Relaxed point defects in NiSi64 (R-3m)

Each is one defect in a periodic cell, named by the atoms that it adds and removes. Nearby atoms may have rearranged, and its site needn't be the most stable one. Unless it was free, the lattice is the bulk crystal's, which may come from another functional.

One interstitial F atom (FNi2Si128, charge -1), loosely relaxed in r2SCAN:
131
Lattice="-7.7048 -13.3452 0 -15.4097 0 0 0 -8.8968 -12.6054" pbc="T T T"
Si -21.192 -21.088 -12.201
Si -17.343 -21.128 -12.225
Si -13.479 -21.129 -12.225
Si -9.629 -21.088 -12.196
Si -19.228 -17.811 -12.235
Si -15.409 -17.783 -12.197
Si -11.588 -17.812 -12.234
Si -9.658 -14.459 -12.237
Si -5.753 -14.459 -12.235
Si -17.322 -14.433 -12.229
Si -13.497 -14.434 -12.227
Si -15.405 -11.097 -12.213
Si -11.549 -11.116 -12.175
Si -7.703 -11.135 -12.227
Si -3.855 -11.113 -12.174
Si -7.7 -17.551 -12.099
F -7.679 -15.779 -11.501
Si -19.271 -17.795 -9.869
Si -11.552 -17.797 -9.868
Si -9.635 -14.457 -9.853
Si -5.778 -14.457 -9.851
Si -17.333 -14.446 -9.868
Si -13.491 -14.446 -9.866
Si -15.411 -11.116 -9.853
Si -7.706 -11.134 -9.858
Si -9.641 -7.79 -9.864
Si -5.774 -7.791 -9.865
Si -15.411 -17.791 -9.827
Si -11.559 -11.119 -9.815
Si -3.855 -11.12 -9.814
Si -13.474 -7.785 -9.843
Si -1.941 -7.79 -9.839
Si -7.708 -17.845 -9.75
Si -17.35 -18.915 -9.079
Si -13.47 -18.916 -9.079
Si -19.256 -15.565 -9.091
Si -15.411 -15.551 -9.077
Si -11.563 -15.566 -9.092
Si -17.325 -12.233 -9.053
Si -13.493 -12.233 -9.052
Si -9.631 -12.245 -9.054
Si -5.778 -12.246 -9.051
Si -15.409 -8.894 -9.073
Si -7.705 -8.901 -9.089
Si -21.171 -18.928 -9.032
Si -9.648 -18.931 -9.03
Si -7.705 -15.582 -9.02
Si -11.557 -8.895 -9.045
Si -3.855 -8.898 -9.043
Si -19.27 -15.564 -6.736
Si -11.558 -15.566 -6.737
Si -15.416 -15.52 -6.717
Si -7.71 -15.547 -6.671
Si -17.33 -12.234 -6.69
Si -13.491 -12.231 -6.689
Si -9.625 -12.235 -6.692
Si -5.788 -12.234 -6.689
Si -15.411 -8.89 -6.71
Si -11.559 -8.887 -6.681
Si -7.708 -8.908 -6.731
Si -3.854 -8.89 -6.68
Si -13.472 -5.557 -6.681
Si -9.675 -5.582 -6.72
Si -5.735 -5.588 -6.719
Si -1.936 -5.557 -6.68
Ni -7.706 -4.449 -6.302
Si -21.187 -16.673 -5.917
Si -17.382 -16.655 -5.888
Si -13.439 -16.662 -5.888
Si -9.637 -16.673 -5.916
Si -19.259 -13.348 -5.925
Si -15.408 -13.338 -5.871
Si -11.559 -13.349 -5.926
Si -7.705 -13.338 -5.869
Si -17.328 -10.006 -5.912
Si -13.489 -10.004 -5.91
Si -9.629 -10.012 -5.917
Si -5.782 -10.011 -5.916
Si -15.407 -6.671 -5.914
Si -11.564 -6.671 -5.868
Si -7.7 -6.725 -5.886
Si -3.839 -6.673 -5.869
Si -19.255 -13.346 -3.564
Si -11.567 -13.345 -3.565
Si -9.625 -10.014 -3.559
Si -5.788 -10.016 -3.559
Si -15.41 -6.664 -3.551
Si -13.474 -3.332 -3.561
Si -1.937 -3.332 -3.561
Si -15.411 -13.345 -3.513
Si -7.707 -13.326 -3.498
Si -17.334 -10.003 -3.549
Si -13.486 -10.004 -3.545
Si -11.561 -6.664 -3.52
Si -7.704 -6.691 -3.526
Si -3.849 -6.663 -3.523
Si -9.644 -3.329 -3.532
Si -5.768 -3.329 -3.533
Si -21.17 -14.46 -2.767
Si -9.649 -14.46 -2.767
Si -19.262 -11.123 -2.782
Si -11.554 -11.123 -2.78
Si -17.327 -7.782 -2.752
Si -9.645 -7.8 -2.767
Si -5.76 -7.801 -2.77
Si -15.408 -4.434 -2.78
Si -7.704 -4.446 -2.777
Si -17.341 -14.458 -2.74
Si -13.476 -14.457 -2.741
Si -15.409 -11.114 -2.749
Si -7.705 -11.102 -2.712
Si -13.49 -7.782 -2.749
Si -11.563 -4.438 -2.737
Si -3.844 -4.438 -2.738
Ni -7.704 -13.293 -0.414
Si -19.267 -11.128 -0.423
Si -15.412 -11.109 -0.385
Si -11.557 -11.13 -0.42
Si -17.32 -7.772 -0.387
Si -13.501 -7.774 -0.385
Si -9.703 -7.802 -0.43
Si -5.705 -7.8 -0.435
Si -7.707 -4.451 -0.416
Si -15.41 -4.411 -0.42
Si -11.57 -4.425 -0.379
Si -3.843 -4.42 -0.38
Si -13.423 -1.105 -0.406
Si -9.631 -1.109 -0.379
Si -5.778 -1.11 -0.38
Si -1.987 -1.101 -0.407
Si -7.711 -10.953 -0.343

One interstitial F atom (FNi2Si128, charge +1), loosely relaxed in r2SCAN:
131
Lattice="-7.7048 -13.3452 0 -15.4097 0 0 0 -8.8968 -12.6054" pbc="T T T"
Si -17.395 -21.151 -12.192
Si -21.188 -21.129 -12.183
Si -13.471 -21.137 -12.23
Si -9.657 -21.12 -12.192
Si -19.269 -17.802 -12.221
Si -15.412 -17.783 -12.21
Si -11.536 -17.791 -12.222
Si -7.697 -17.775 -12.171
Si -17.328 -14.453 -12.223
Si -13.494 -14.456 -12.23
Si -9.617 -14.45 -12.22
Si -5.782 -14.453 -12.219
Si -15.408 -11.147 -12.199
Si -11.549 -11.146 -12.167
Si -7.704 -11.127 -12.218
Si -3.863 -11.137 -12.165
Si -19.267 -17.796 -9.864
Si -11.541 -17.793 -9.864
Si -9.623 -14.45 -9.857
Si -17.333 -14.448 -9.864
Si -13.481 -14.444 -9.868
Si -5.776 -14.448 -9.857
Si -7.703 -11.12 -9.858
Si -9.633 -7.778 -9.859
Si -5.759 -7.777 -9.867
Si -15.392 -17.783 -9.836
Si -7.701 -17.787 -9.815
Si -15.414 -11.126 -9.841
Si -11.562 -11.12 -9.814
Si -3.848 -11.118 -9.809
Si -13.486 -7.779 -9.83
Si -1.933 -7.776 -9.834
Si -21.179 -18.906 -9.051
Si -17.335 -18.901 -9.095
Si -13.457 -18.907 -9.08
Si -19.256 -15.57 -9.095
Si -11.554 -15.566 -9.098
Si -7.697 -15.557 -9.058
Si -15.401 -15.546 -9.08
Si -9.622 -12.232 -9.062
Si -5.781 -12.232 -9.055
Si -15.413 -8.902 -9.062
Si -11.54 -8.879 -9.093
Si -7.692 -8.888 -9.105
Si -9.627 -18.906 -9.049
Si -17.327 -12.239 -9.049
Si -13.493 -12.234 -9.044
Si -3.845 -8.891 -9.042
Si -11.477 -8.837 -6.762
Si -19.269 -15.562 -6.74
Si -11.541 -15.562 -6.743
Si -7.703 -15.555 -6.696
Si -15.396 -15.501 -6.721
Si -17.342 -12.241 -6.689
Si -13.468 -12.227 -6.677
Si -9.613 -12.231 -6.701
Si -5.783 -12.231 -6.692
Si -15.396 -8.886 -6.691
Si -7.683 -8.889 -6.749
Si -3.836 -8.888 -6.678
Si -9.65 -5.555 -6.741
Si -5.721 -5.578 -6.72
Si -1.924 -5.552 -6.691
Si -13.467 -5.549 -6.694
Ni -15.392 -17.776 -6.31
Si -13.388 -9.954 -6.038
Si -21.182 -16.674 -5.924
Si -9.628 -16.674 -5.923
Si -17.364 -16.632 -5.902
Si -13.424 -16.649 -5.892
Si -19.268 -13.354 -5.921
Si -15.412 -13.317 -5.874
Si -11.54 -13.347 -5.934
Si -7.699 -13.342 -5.89
Si -17.32 -10.026 -5.9
Si -9.598 -9.999 -5.945
Si -5.771 -10.002 -5.929
Si -15.396 -6.665 -5.926
Si -7.688 -6.709 -5.9
Si -3.829 -6.672 -5.875
Si -11.533 -6.642 -5.9
Si -13.027 -9.736 -3.748
Si -19.301 -13.364 -3.563
Si -11.569 -13.343 -3.58
Si -9.578 -9.973 -3.583
Si -5.83 -9.988 -3.572
Si -15.403 -6.695 -3.57
Si -13.493 -3.351 -3.566
Si -1.936 -3.342 -3.564
Si -15.466 -13.449 -3.514
Si -7.723 -13.345 -3.518
Si -17.506 -10.024 -3.537
Si -7.683 -6.665 -3.543
Si -3.842 -6.674 -3.519
Si -11.478 -6.595 -3.542
Si -9.644 -3.339 -3.546
Si -5.753 -3.319 -3.536
F -14.57 -10.443 -3.294
Si -21.203 -14.486 -2.767
Si -9.658 -14.471 -2.769
Si -19.388 -11.149 -2.768
Si -11.451 -11.13 -2.775
Si -7.707 -11.106 -2.769
Si -13.4 -7.665 -2.757
Si -15.419 -4.465 -2.786
Si -7.693 -4.434 -2.783
Si -17.405 -14.503 -2.729
Si -13.473 -14.45 -2.729
Si -17.325 -7.806 -2.739
Si -9.595 -7.771 -2.743
Si -5.773 -7.784 -2.744
Si -11.551 -4.407 -2.74
Si -3.843 -4.449 -2.74
Si -15.875 -11.373 -2.56
Si -19.303 -11.124 -0.413
Si -11.552 -11.106 -0.418
Si -7.724 -11.053 -0.411
Si -17.343 -7.786 -0.384
Si -13.469 -7.794 -0.392
Si -9.615 -7.778 -0.384
Si -5.779 -7.782 -0.386
Si -11.558 -4.455 -0.382
Si -15.415 -4.445 -0.43
Si -7.701 -4.442 -0.417
Si -3.851 -4.448 -0.382
Si -13.433 -1.148 -0.405
Si -9.647 -1.126 -0.371
Si -5.773 -1.118 -0.376
Si -1.99 -1.141 -0.41
Ni -7.713 -13.342 -0.315
Si -15.455 -11.143 -0.291

One interstitial O atom (NiOSi64, charge -2), loosely relaxed in r2SCAN:
66
Lattice="-7.7048 4.4484 6.3027 -7.7048 -4.4484 -6.3027 0 -8.8968 6.3027" pbc="T T T"
Si -7.704 -6.648 -3.571
Si -9.672 -3.339 -3.489
Si -5.731 -3.345 -3.485
Si -7.705 -4.436 -2.745
Si -9.669 -7.707 -0.461
Si -5.742 -7.709 -0.46
Si -13.47 -1.08 -0.475
Si -1.945 -1.085 -0.475
Si -7.704 -4.444 -0.393
Si -9.669 -1.103 -0.372
Si -5.746 -1.106 -0.375
Si -11.599 -4.454 -0.344
Si -3.811 -4.453 -0.343
Si -7.704 -10.971 0.257
Si -7.706 -8.656 0.308
Si -9.646 -5.524 0.412
Si -5.763 -5.525 0.412
Si -11.592 -2.215 0.396
Si -7.708 -2.206 0.382
Si -3.823 -2.216 0.397
O -7.721 -10.861 1.972
Si -7.708 -9.19 2.641
Si -11.579 -8.889 2.737
Si -3.834 -8.891 2.735
Si -11.562 -2.258 2.744
Si -3.851 -2.257 2.746
Si -7.705 -2.24 2.746
Si -13.565 -5.641 2.832
Si -9.592 -5.616 2.769
Si -5.816 -5.615 2.77
Si -1.843 -5.64 2.833
Si -9.641 1.08 2.76
Si -5.766 1.078 2.759
Si -7.704 -6.857 3.506
Si -11.564 -6.667 3.534
Si -3.844 -6.669 3.533
Si -13.495 -3.359 3.501
Si -9.633 -3.371 3.521
Si -5.778 -3.371 3.524
Si -1.914 -3.358 3.499
Si -7.704 -0.009 3.547
Si -9.712 -9.996 3.601
Si -5.704 -9.998 3.596
Si -11.538 -0.051 3.599
Si -3.868 -0.049 3.597
Si -11.536 -6.673 5.892
Si -7.704 -6.711 5.864
Si -3.872 -6.674 5.89
Si -9.621 -3.337 5.884
Si -5.789 -3.338 5.886
Si -7.706 0.034 5.917
Si -7.706 -4.487 6.634
Si -9.625 -7.778 6.708
Si -5.783 -7.781 6.706
Si -2.019 -7.803 6.75
Si -11.564 -4.433 6.672
Si -3.844 -4.435 6.673
Si -7.707 2.31 6.666
Si -13.39 -7.797 6.754
Si -9.59 -1.125 6.755
Si -5.82 -1.124 6.754
Si -7.704 -4.476 8.992
Si -9.628 -5.576 9.785
Si -5.782 -5.578 9.785
Si -7.704 -2.399 10.083
Ni -7.703 -4.087 11.985

One interstitial O atom (NiOSi64), loosely relaxed in r2SCAN:
66
Lattice="-7.7048 4.4484 6.3027 -7.7048 -4.4484 -6.3027 0 -8.8968 6.3027" pbc="T T T"
Ni -7.631 -4.387 -5.827
Si -5.496 -3.143 -3.764
O -6.988 -3.889 -3.73
Si -7.804 -6.822 -3.496
Si -9.856 -3.347 -3.5
Si -8.076 -4.64 -2.705
Si -7.686 -11.098 -0.426
Si -9.646 -7.799 -0.387
Si -5.78 -7.781 -0.391
Si -11.598 -4.428 -0.392
Si -7.713 -4.431 -0.408
Si -3.859 -4.412 -0.406
Si -13.471 -1.085 -0.42
Si -9.646 -1.094 -0.392
Si -5.758 -1.102 -0.403
Si -1.902 -1.086 -0.399
Si -9.646 -5.546 0.341
Si -7.705 -8.896 0.398
Si -5.782 -5.544 0.363
Si -11.576 -2.199 0.401
Si -7.707 -2.198 0.367
Si -3.83 -2.194 0.409
Si -11.561 -8.904 2.739
Si -3.828 -8.87 2.732
Si -13.51 -5.552 2.735
Si -5.799 -5.565 2.726
Si -1.959 -5.589 2.719
Si -9.619 -5.54 2.685
Si -7.731 -2.21 2.728
Si -9.643 1.148 2.721
Si -5.858 1.135 2.718
Si -7.708 -8.924 2.753
Si -11.592 -2.208 2.755
Si -3.894 -2.237 2.765
Si -11.537 -6.644 3.424
Si -5.733 -9.949 3.544
Si -7.722 -6.681 3.511
Si -3.866 -6.668 3.507
Si -9.653 -3.324 3.516
Si -5.822 -3.343 3.532
Si -11.533 0.021 3.538
Si -7.749 0.023 3.507
Si -9.648 -10.018 3.56
Si -2.014 -3.419 3.568
Si -13.507 -3.34 3.563
Si -4.021 -0.015 3.565
Si -11.435 -6.585 5.744
Si -7.689 -6.654 5.873
Si -3.846 -6.664 5.865
Si -9.623 -3.304 5.878
Si -5.789 -3.324 5.895
Si -7.716 0.029 5.866
Si -13.311 -7.663 6.514
Si -9.609 -7.755 6.661
Si -5.773 -7.768 6.665
Si -1.959 -7.749 6.749
Si -11.538 -4.416 6.672
Si -7.71 -4.431 6.681
Si -3.867 -4.449 6.689
Si -9.637 -1.08 6.668
Si -5.809 -1.094 6.687
Si -7.707 2.208 6.75
Si -7.707 -4.435 9.044
Si -9.628 -5.535 9.848
Si -5.788 -5.548 9.835
Si -7.73 -2.211 9.83

One interstitial O atom (NiOSi64, charge -1, atomic moments summing to 0.6 μB), loosely relaxed in r2SCAN:
66
Lattice="-7.7048 4.4484 6.3027 -7.7048 -4.4484 -6.3027 0 -8.8968 6.3027" pbc="T T T"
Si -7.706 -6.661 -3.544
Si -9.644 -3.329 -3.524
Si -5.76 -3.335 -3.521
Si -7.705 -4.442 -2.75
Si -9.682 -7.705 -0.441
Si -5.727 -7.704 -0.441
Si -3.826 -4.451 -0.364
Si -11.584 -4.45 -0.365
Si -7.705 -4.448 -0.396
Si -13.481 -1.122 -0.426
Si -9.656 -1.114 -0.366
Si -5.755 -1.114 -0.369
Si -1.932 -1.124 -0.428
Si -7.705 -10.928 0.228
Si -7.704 -8.621 0.319
Si -9.645 -5.52 0.414
Si -5.766 -5.519 0.415
Si -11.569 -2.231 0.413
Si -7.705 -2.22 0.393
Si -3.843 -2.232 0.412
O -7.717 -10.873 1.929
Si -7.708 -9.189 2.639
Si -11.585 -8.893 2.764
Si -3.828 -8.893 2.765
Si -13.515 -5.603 2.822
Si -9.589 -5.611 2.771
Si -5.822 -5.611 2.771
Si -1.894 -5.603 2.822
Si -11.544 -2.253 2.76
Si -7.704 -2.253 2.759
Si -3.866 -2.251 2.759
Si -9.632 1.073 2.767
Si -5.775 1.073 2.768
Si -7.706 -6.849 3.509
Si -11.547 -6.67 3.545
Si -3.864 -6.669 3.545
Si -9.625 -3.378 3.545
Si -5.784 -3.378 3.545
Si -13.479 -3.341 3.519
Si -1.933 -3.341 3.519
Si -9.705 -9.999 3.603
Si -5.709 -10.002 3.598
Si -11.55 -0.036 3.573
Si -7.704 -0.027 3.555
Si -3.855 -0.033 3.572
Si -11.523 -6.681 5.898
Si -7.705 -6.709 5.874
Si -3.888 -6.681 5.897
Si -9.627 -3.35 5.912
Si -5.783 -3.351 5.912
Si -7.704 -0.014 5.921
Si -13.399 -7.812 6.7
Si -9.616 -7.789 6.715
Si -5.794 -7.789 6.716
Si -2.012 -7.815 6.697
Si -11.566 -4.45 6.7
Si -7.705 -4.49 6.668
Si -3.844 -4.45 6.699
Si -9.613 -1.131 6.744
Si -5.795 -1.132 6.744
Si -7.706 2.232 6.695
Si -7.706 -4.484 9.035
Si -9.625 -5.59 9.825
Si -5.786 -5.59 9.826
Si -7.705 -2.315 9.958
Ni -7.706 -3.91 11.698

One interstitial N atom (NNiSi64, charge -3), loosely relaxed in r2SCAN:
66
Lattice="-7.7048 4.4484 6.3027 -7.7048 -4.4484 -6.3027 0 -8.8968 6.3027" pbc="T T T"
Ni -7.853 -4.301 -5.856
Si -7.689 -6.705 -3.567
Si -9.626 -3.453 -3.454
Si -5.77 -3.315 -3.539
Si -7.672 -4.492 -2.737
Si -9.661 -1.14 -0.552
Si -7.545 -11.104 -0.547
Si -9.635 -7.691 -0.451
Si -5.914 -7.882 -0.361
Si -7.671 -4.456 -0.381
Si -11.586 -4.427 -0.376
Si -3.856 -4.431 -0.388
Si -13.55 -1.109 -0.376
Si -5.795 -1.137 -0.36
Si -1.976 -0.992 -0.398
Si -5.763 -5.62 0.359
Si -9.631 -5.509 0.383
Si -11.577 -2.188 0.396
Si -7.756 -2.218 0.37
Si -3.831 -2.195 0.4
Si -8.021 -9.081 0.531
N -9.603 -9.998 1.211
Si -3.83 -8.92 2.715
Si -5.768 -5.552 2.718
Si -1.922 -5.556 2.743
Si -13.466 -5.546 2.701
Si -7.692 -2.239 2.734
Si -9.623 1.118 2.725
Si -11.632 -8.86 2.822
Si -7.616 -8.851 2.832
Si -9.623 -5.564 2.75
Si -11.58 -2.227 2.755
Si -3.877 -2.239 2.751
Si -5.766 1.128 2.756
Si -9.624 -10.018 3.164
Si -3.86 -6.694 3.489
Si -9.634 -3.327 3.544
Si -1.931 -3.312 3.521
Si -11.546 0.009 3.55
Si -7.7 -0.003 3.53
Si -5.735 -9.991 3.591
Si -11.568 -6.647 3.553
Si -7.675 -6.64 3.564
Si -13.487 -3.353 3.574
Si -5.78 -3.352 3.574
Si -3.871 -0.032 3.579
Si -3.916 -6.751 5.816
Si -11.502 -6.671 5.906
Si -7.714 -6.668 5.919
Si -9.639 -3.351 5.913
Si -5.652 -3.446 5.94
Si -7.671 -0.016 5.895
Si -13.419 -7.752 6.699
Si -9.611 -7.849 6.666
Si -5.802 -7.802 6.689
Si -11.598 -4.44 6.665
Si -7.679 -4.434 6.675
Si -5.76 -1.182 6.656
Si -9.625 -1.102 6.678
Si -7.804 2.216 6.681
Si -3.516 -4.66 6.83
Si -1.913 -7.279 6.878
Si -7.729 -4.465 9.027
Si -7.669 -2.225 9.758
Si -9.636 -5.569 9.859
Si -5.822 -5.541 9.879

One interstitial N atom (NNiSi64, charge -1), loosely relaxed in r2SCAN:
66
Lattice="-7.7048 4.4484 6.3027 -7.7048 -4.4484 -6.3027 0 -8.8968 6.3027" pbc="T T T"
Ni -7.587 -4.354 -5.756
N -7.052 -3.927 -3.9
Si -5.558 -3.165 -3.779
Si -7.822 -6.846 -3.464
Si -9.865 -3.358 -3.48
Si -8.059 -4.642 -2.744
Si -7.677 -11.111 -0.432
Si -9.644 -7.805 -0.382
Si -5.777 -7.781 -0.381
Si -11.596 -4.424 -0.392
Si -7.706 -4.435 -0.437
Si -3.857 -4.407 -0.413
Si -13.472 -1.067 -0.421
Si -9.639 -1.09 -0.385
Si -5.757 -1.103 -0.403
Si -1.887 -1.074 -0.383
Si -9.634 -5.541 0.327
Si -7.702 -8.909 0.402
Si -5.781 -5.537 0.365
Si -11.579 -2.191 0.4
Si -7.703 -2.208 0.369
Si -3.824 -2.189 0.414
Si -11.557 -8.91 2.738
Si -3.827 -8.883 2.739
Si -5.802 -5.567 2.728
Si -1.967 -5.603 2.715
Si -13.507 -5.548 2.734
Si -9.619 -5.536 2.669
Si -7.735 -2.208 2.731
Si -9.646 1.149 2.731
Si -5.868 1.132 2.717
Si -7.705 -8.936 2.762
Si -11.602 -2.193 2.758
Si -3.895 -2.236 2.773
Si -11.529 -6.643 3.41
Si -5.731 -9.968 3.545
Si -7.728 -6.685 3.505
Si -3.871 -6.681 3.505
Si -9.663 -3.32 3.512
Si -5.825 -3.343 3.537
Si -11.549 0.044 3.53
Si -7.755 0.028 3.513
Si -9.649 -10.029 3.567
Si -2.027 -3.444 3.578
Si -13.51 -3.341 3.574
Si -4.034 -0.006 3.566
Si -11.418 -6.575 5.725
Si -7.685 -6.656 5.871
Si -3.833 -6.673 5.867
Si -9.623 -3.298 5.877
Si -5.789 -3.32 5.901
Si -7.716 0.054 5.878
Si -13.285 -7.647 6.502
Si -5.767 -7.769 6.665
Si -9.605 -7.749 6.667
Si -3.866 -4.453 6.69
Si -11.532 -4.415 6.678
Si -7.712 -4.431 6.684
Si -9.638 -1.072 6.666
Si -5.81 -1.084 6.687
Si -1.941 -7.749 6.773
Si -7.7 2.232 6.784
Si -7.702 -4.435 9.049
Si -5.78 -5.553 9.839
Si -7.729 -2.206 9.828
Si -9.623 -5.534 9.863

One interstitial N atom (NNiSi64, charge -2, atomic moments summing to 0.5 μB), loosely relaxed in r2SCAN:
66
Lattice="-7.7048 4.4484 6.3027 -7.7048 -4.4484 -6.3027 0 -8.8968 6.3027" pbc="T T T"
Ni -7.866 -4.299 -5.847
Si -7.696 -6.708 -3.575
Si -5.773 -3.316 -3.536
Si -9.635 -3.466 -3.447
Si -7.673 -4.497 -2.741
Si -7.579 -11.108 -0.547
Si -9.632 -7.707 -0.453
Si -9.66 -1.134 -0.499
Si -5.892 -7.859 -0.374
Si -11.581 -4.451 -0.379
Si -7.675 -4.47 -0.387
Si -3.856 -4.433 -0.398
Si -13.554 -1.113 -0.382
Si -5.777 -1.13 -0.362
Si -1.972 -1.005 -0.403
Si -5.764 -5.612 0.369
Si -9.627 -5.526 0.388
Si -11.592 -2.212 0.377
Si -7.732 -2.231 0.351
Si -3.827 -2.202 0.399
Si -8.007 -9.073 0.552
N -9.563 -9.983 1.27
Si -3.821 -8.916 2.722
Si -13.47 -5.554 2.696
Si -1.917 -5.555 2.736
Si -5.757 -5.544 2.725
Si -7.7 -2.238 2.729
Si -3.872 -2.242 2.747
Si -9.627 1.106 2.723
Si -11.648 -8.858 2.825
Si -9.621 -5.568 2.752
Si -11.569 -2.228 2.752
Si -5.769 1.121 2.754
Si -7.577 -8.821 2.862
Si -9.606 -10.011 3.142
Si -3.85 -6.689 3.491
Si -11.569 -6.645 3.548
Si -9.632 -3.333 3.538
Si -1.932 -3.318 3.517
Si -11.551 0.005 3.541
Si -7.703 -0.007 3.524
Si -5.715 -9.994 3.595
Si -7.667 -6.616 3.575
Si -13.493 -3.36 3.556
Si -5.779 -3.345 3.564
Si -3.88 -0.041 3.581
Si -3.908 -6.733 5.823
Si -11.53 -6.662 5.899
Si -7.708 -6.66 5.924
Si -5.662 -3.437 5.934
Si -9.638 -3.346 5.905
Si -7.684 -0.025 5.888
Si -13.436 -7.758 6.704
Si -9.625 -7.82 6.655
Si -5.796 -7.796 6.691
Si -11.596 -4.437 6.674
Si -7.683 -4.43 6.678
Si -5.769 -1.178 6.653
Si -9.635 -1.107 6.674
Si -7.799 2.203 6.674
Si -3.556 -4.626 6.825
Si -1.918 -7.285 6.89
Si -7.727 -4.465 9.026
Si -9.63 -5.574 9.849
Si -7.673 -2.228 9.755
Si -5.83 -5.552 9.876

One interstitial Co atom (CoNiSi64, charge +3, atomic moments summing to 1.8 μB), loosely relaxed in r2SCAN:
66
Lattice="-7.7048 4.4484 6.3027 -7.7048 -4.4484 -6.3027 0 -8.8968 6.3027" pbc="T T T"
Ni -7.692 -4.386 -6.018
Si -7.703 -6.669 -3.552
Si -9.739 -3.349 -3.482
Si -5.696 -3.332 -3.509
Si -7.711 -4.441 -2.773
Si -7.678 -11.1 -0.462
Si -9.629 -7.783 -0.395
Si -5.77 -7.781 -0.397
Si -11.564 -4.46 -0.366
Si -3.841 -4.459 -0.366
Si -7.7 -4.421 -0.413
Si -13.45 -1.123 -0.445
Si -9.632 -1.105 -0.392
Si -5.767 -1.107 -0.391
Si -1.949 -1.112 -0.435
Si -7.703 -8.898 0.41
Si -9.617 -5.558 0.385
Si -5.79 -5.558 0.389
Si -11.56 -2.242 0.419
Si -7.704 -2.217 0.398
Si -3.848 -2.24 0.423
Co -7.8 -11.214 1.972
Si -11.555 -8.888 2.723
Si -3.841 -8.885 2.722
Si -5.785 -5.553 2.739
Si -13.491 -5.549 2.734
Si -9.629 -5.544 2.735
Si -1.918 -5.545 2.739
Si -7.704 -2.22 2.743
Si -9.641 1.12 2.739
Si -5.783 1.119 2.734
Si -7.691 -8.866 2.775
Si -11.562 -2.231 2.766
Si -3.85 -2.243 2.768
Si -11.564 -6.668 3.504
Si -3.848 -6.668 3.508
Si -9.625 -3.334 3.544
Si -5.793 -3.343 3.546
Si -7.715 0.001 3.511
Si -9.649 -10.001 3.556
Si -5.753 -9.992 3.558
Si -7.713 -6.639 3.565
Si -13.49 -3.346 3.556
Si -1.92 -3.342 3.56
Si -3.931 -0.053 3.598
Si -11.511 -0.038 3.599
Si -11.53 -6.612 5.846
Si -7.701 -6.663 5.912
Si -3.862 -6.616 5.853
Si -9.617 -3.325 5.892
Si -5.787 -3.33 5.893
Si -7.704 -0.012 5.855
Si -13.357 -7.809 6.747
Si -9.645 -7.788 6.693
Si -5.763 -7.789 6.691
Si -11.545 -4.422 6.683
Si -7.706 -4.443 6.689
Si -3.86 -4.423 6.684
Si -9.613 -1.115 6.698
Si -5.801 -1.118 6.694
Si -7.709 2.171 6.71
Si -2.03 -7.791 6.756
Si -7.7 -4.464 9.039
Si -9.638 -5.561 9.825
Si -5.767 -5.564 9.82
Si -7.708 -2.243 9.804

One interstitial Co atom (CoNiSi64, charge +1, atomic moments summing to 1.8 μB), loosely relaxed in r2SCAN:
66
Lattice="-7.7048 4.4484 6.3027 -7.7048 -4.4484 -6.3027 0 -8.8968 6.3027" pbc="T T T"
Si -7.705 -6.668 -3.532
Si -9.643 -3.34 -3.519
Si -5.763 -3.344 -3.529
Si -7.695 -4.439 -2.756
Si -7.724 -11.043 -0.386
Si -9.625 -7.773 -0.394
Si -5.742 -7.749 -0.397
Si -11.561 -4.452 -0.376
Si -3.848 -4.454 -0.385
Si -7.707 -4.444 -0.395
Si -1.966 -1.215 -0.443
Si -13.418 -1.138 -0.415
Si -9.629 -1.107 -0.354
Si -5.77 -1.105 -0.387
Si -7.658 -8.834 0.428
Si -9.628 -5.547 0.415
Si -5.78 -5.539 0.41
Si -11.539 -2.238 0.437
Si -7.695 -2.219 0.399
Si -3.876 -2.246 0.436
Co -9.631 -10.129 1.095
Si -11.554 -8.893 2.744
Si -3.86 -8.898 2.748
Si -1.926 -5.557 2.738
Si -9.64 1.095 2.739
Si -7.694 -8.889 2.797
Si -13.492 -5.556 2.759
Si -5.777 -5.56 2.769
Si -9.631 -5.544 2.768
Si -11.555 -2.224 2.79
Si -7.706 -2.222 2.757
Si -3.845 -2.221 2.791
Si -5.784 1.099 2.752
Si -11.557 -6.659 3.531
Si -3.838 -6.669 3.531
Si -1.917 -3.346 3.549
Si -7.712 0.004 3.531
Si -9.634 -10.002 3.591
Si -5.767 -10.023 3.557
Si -7.712 -6.649 3.565
Si -13.488 -3.332 3.553
Si -9.624 -3.325 3.564
Si -5.783 -3.33 3.551
Si -11.552 0.002 3.565
Si -3.869 0.009 3.569
Si -11.578 -6.669 5.887
Si -7.707 -6.668 5.924
Si -3.853 -6.673 5.892
Si -9.625 -3.334 5.919
Si -5.816 -3.312 5.906
Si -7.709 0.005 5.883
Si -1.961 -7.879 6.712
Si -13.476 -7.778 6.732
Si -9.648 -7.771 6.689
Si -5.777 -7.78 6.706
Si -11.553 -4.448 6.695
Si -7.71 -4.446 6.724
Si -3.886 -4.421 6.671
Si -9.625 -1.104 6.69
Si -5.791 -1.094 6.705
Si -7.682 2.206 6.721
Si -7.701 -4.445 9.09
Si -9.646 -5.578 9.814
Si -5.76 -5.579 9.834
Si -7.72 -2.202 9.853
Ni -7.718 -4.423 12.27
